Relaxed structures from a DFT study of these cases:
- an N dangling bond (backed by two Si) with O in place of the N near the interface of nitrided SiO2 on Si(001)
- an N dangling bond (backed by two Si) near the interface of nitrided SiO2 on Si(001)

They can include metastable forms and reference structures, such as a clean host or a free molecule. Learned potentials proposed many of the starting structures, and made any amorphous part.

A periodic cell (H4N8O80Si169, charge +1, net moment 1 μB), relaxed in HSE06:
261
Lattice="12.1738 0 0 0 12.1738 0 0.1774 0.0424 29.7856" pbc="T T T"
O 0.747 5.754 0.153
O 4.887 9.851 0.183
Si 10.705 11.737 0.344
Si 1.616 0.289 0.354
O 7.237 2.509 0.351
Si 8.761 3.021 0.582
Si 4.03 5.375 0.568
Si 10.766 7.88 0.607
Si 6.368 10.404 0.618
Si 5.776 1.894 0.682
O 1.288 3.403 0.672
Si 8.495 6.991 0.744
Si 3.434 9.284 0.711
Si 0.079 6.339 1.566
Si 9.808 1.255 1.779
Si 1.422 2.2 1.765
Si 10.946 9.88 1.82
Si 4.87 3.666 1.922
Si 8.612 4.955 1.903
Si 3.76 7.292 1.883
Si 7.356 8.658 1.902
Si 2.423 10.937 1.967
Si 6.093 0.038 2.056
Si 11.661 1.836 3.126
Si 10.565 5.436 3.093
Si 1.842 6.761 3.129
Si 8.031 0.612 3.24
Si 6.746 4.319 3.213
Si 5.562 7.927 3.239
Si 9.168 9.289 3.249
Si 0.601 10.303 3.248
Si 3.095 2.965 3.261
Si 4.227 11.634 3.323
Si 9.859 7.323 4.45
Si 11.066 3.651 4.537
Si 2.437 4.886 4.493
Si 0.043 0.02 4.552
Si 7.383 2.475 4.558
Si 6.154 6.112 4.607
Si 1.256 8.506 4.597
Si 4.9 9.752 4.588
Si 3.699 1.248 4.712
Si 8.582 11.022 4.682
Si 9.218 3.079 5.9
Si 0.672 4.279 5.92
Si 4.276 5.49 5.883
Si 8.031 6.722 5.873
Si 11.602 7.918 5.922
Si 3.087 9.13 5.939
Si 1.839 0.618 5.972
Si 5.579 1.855 5.963
Si 6.724 10.377 5.952
Si 10.435 11.607 5.973
Si 6.144 0.02 7.322
Si 9.81 1.267 7.297
Si 1.264 2.471 7.306
Si 4.918 3.692 7.283
Si 8.605 4.908 7.271
Si 0.051 6.103 7.285
Si 3.695 7.298 7.288
Si 7.379 8.529 7.265
Si 11.023 9.747 7.299
Si 2.478 10.954 7.3
Si 7.989 0.628 8.643
Si 6.756 4.312 8.623
Si 5.541 7.912 8.622
Si 9.186 9.146 8.642
Si 4.305 11.576 8.65
Si 11.623 1.869 8.664
Si 3.098 3.072 8.651
Si 10.412 5.516 8.65
Si 1.873 6.705 8.654
Si 0.673 10.333 8.664
Si 3.688 1.232 9.991
Si 7.37 2.468 9.965
Si 11.032 3.705 10.009
Si 2.509 4.901 10.03
Si 6.153 6.12 10.023
Si 9.79 7.332 10.024
Si 1.265 8.511 10.04
Si 4.905 9.731 9.991
Si 8.581 10.967 10
Si 0.066 12.185 9.982
Si 5.532 1.854 11.296
Si 9.194 3.097 11.32
Si 6.735 10.343 11.329
Si 10.427 11.566 11.331
Si 1.876 0.604 11.362
Si 0.685 4.288 11.382
Si 4.329 5.542 11.405
Si 7.975 6.718 11.397
Si 11.603 7.929 11.404
Si 3.089 9.123 11.392
Si 9.842 1.259 12.61
Si 6.084 12.182 12.627
Si 1.314 2.442 12.707
Si 4.989 3.676 12.675
Si 8.589 4.873 12.742
Si 7.343 8.553 12.739
Si 2.426 10.938 12.742
Si 12.218 6.093 12.754
Si 3.714 7.356 12.825
Si 11.001 9.775 12.754
Si 7.964 0.66 13.839
Si 11.65 1.814 14.028
Si 3.192 3.053 14.011
Si 4.273 11.554 14.029
Si 6.774 4.25 14.107
Si 10.417 5.419 14.124
Si 1.829 6.735 14.142
Si 9.162 9.18 14.09
Si 5.571 7.978 14.191
Si 0.615 10.353 14.185
Si 7.413 2.354 15.344
Si 8.536 11.132 15.288
Si 3.759 1.223 15.368
Si 2.522 4.84 15.355
Si 9.788 7.293 15.371
Si 12.189 0.051 15.512
Si 11.044 3.561 15.474
Si 6.17 6.051 15.485
Si 4.966 9.882 15.541
Si 1.18 8.525 15.59
Si 5.761 1.275 16.603
Si 1.866 0.912 16.726
Si 9.368 2.404 16.658
Si 0.88 3.861 16.699
Si 4.171 5.824 16.711
Si 7.929 6.98 16.725
Si 6.628 11.22 16.676
Si 10.119 12.177 16.677
Si 3.189 8.895 16.8
Si 11.374 8.087 16.878
H 10.79 9.458 16.912
O 3.711 7.362 16.994
O 7.237 8.488 17.009
O 1.391 2.398 17.256
H 5.585 1.839 17.966
O 0.715 4.874 17.957
O 2.325 12.143 17.986
O 9.026 3.21 18.085
O 4.228 5.171 18.203
N 9.97 11.348 18.224
N 7.196 10.808 18.331
N 3.011 9.488 18.438
O 0.418 10.464 18.376
Si 7.039 9.107 18.512
Si 1.955 10.794 18.812
Si 8.412 6.691 19.022
O 5.567 8.756 19.032
Si 8.482 11.674 19.076
Si 11.188 7.471 19.234
Si 11.198 10.577 19.196
O 8.203 1.1 19.264
O 8.13 8.283 19.401
Si 8.386 2.702 19.489
Si 0.839 5.227 19.529
O 7.156 5.838 19.546
Si 4.071 8.743 19.61
Si 3.812 5.592 19.72
N 9.952 6.213 19.669
O 0.429 6.796 19.695
O 6.912 3.29 19.868
O 3.721 7.194 19.927
N 10.958 9.02 20.042
O 2.341 4.988 20.061
O 11.884 4.357 20.292
O 1.971 11.04 20.404
O 11.344 11.701 20.373
Si 6.548 4.727 20.538
O 8.767 11.156 20.588
Si 10.366 4.804 20.701
O 4.95 4.92 20.657
N 9.393 3.309 20.778
O 4.028 9.612 20.979
Si 10.091 11.681 21.4
Si 2.902 10.574 21.641
Si 10.718 9.025 21.78
O 7.322 4.987 21.94
O 9.831 0.907 22.054
O 10.481 5.332 22.25
O 9.404 8.214 22.247
Si 9.307 2.401 22.286
O 3.461 11.931 22.308
O 10.476 10.508 22.413
O 12.015 8.477 22.58
O 2.134 9.713 22.757
O 7.842 2.231 22.997
O 5.83 0.513 23.054
O 10.373 2.997 23.325
Si 7.032 5.642 23.388
Si 10.971 4.475 23.541
O 5.434 5.546 23.465
Si 4.304 0.308 23.555
O 0.402 4.441 23.641
O 7.44 7.199 23.555
Si 0.919 9.109 23.61
Si 8.736 8.167 23.731
Si 6.975 1.231 23.951
O 2.882 5.246 24.009
O 3.839 1.749 24.166
O 8.378 9.638 24.346
O 7.91 0.074 24.534
O 7.757 4.761 24.54
Si 4.36 5.428 24.633
O 1.389 7.915 24.59
O 0.341 10.271 24.562
Si 1.564 4.648 24.73
H 9.674 7.533 24.651
O 4.189 11.379 24.736
O 10.332 4.997 24.927
O 10.268 11.451 25.095
O 6.183 1.962 25.195
Si 8.713 11.009 25.152
Si 4.632 2.451 25.425
O 4.653 4.072 25.469
O 4.51 6.775 25.513
O 1.881 3.305 25.562
Si 8.932 4.606 25.646
Si 11.638 10.905 25.74
O 1.107 5.664 25.878
O 5.359 9.374 25.918
Si 0.875 7.232 25.962
Si 4.365 10.647 26.146
O 11.477 7.417 26.242
O 8.997 3.107 26.269
Si 5.243 7.847 26.478
O 0.331 12.028 26.506
O 2.979 10.006 26.707
O 8.33 10.857 26.722
O 6.708 7.335 26.849
N 3.788 2.049 26.901
O 8.677 5.618 26.86
O 11.217 9.864 26.896
Si 2.302 2.928 27.078
O 1.658 7.816 27.235
O 9.184 8.175 27.247
Si 10.781 8.387 27.319
O 4.843 11.742 27.256
O 10.82 1.534 27.45
Si 8.128 6.98 27.496
Si 9.39 2.249 27.583
O 1.173 2.002 27.728
Si 2.85 8.749 27.725
Si 12.243 0.85 27.752
O 4.261 7.941 27.766
O 8.323 1.05 27.861
Si 4.212 0.845 28.046
O 2.34 4.224 28.077
Si 8.444 11.621 28.132
O 11.301 8.094 28.808
O 9.507 3.258 28.853
O 9.848 11.368 28.924
O 2.938 0.402 28.962
O 5.297 1.472 29.062
O 7.957 6.77 29.077
O 7.292 10.994 29.07
H 5.115 5.622 29.197
O 2.571 9.205 29.24
N 0.205 0.127 29.352
Si 2.088 4.684 29.622
